Relaxed crystal structures

ZrBe2Si2 (I4/mmm), relaxed in r2SCAN:
{"group": "I4/mmm", "cell": {"a": 3.667, "c": 10.047}, "sites": [["Zr", "2a", 0, 0, 0], ["Be", "4d", 0, 0.5, 0.25], ["Si", "4e", 0, 0, 0.3836]]}

Ru2Be2Si (I4/mmm), relaxed in r2SCAN:
{"group": "I4/mmm", "cell": {"a": 2.93, "c": 13.12}, "sites": [["Si", "2a", 0, 0, 0], ["Be", "4d", 0, 0.5, 0.25], ["Ru", "4e", 0, 0, 0.3924]]}
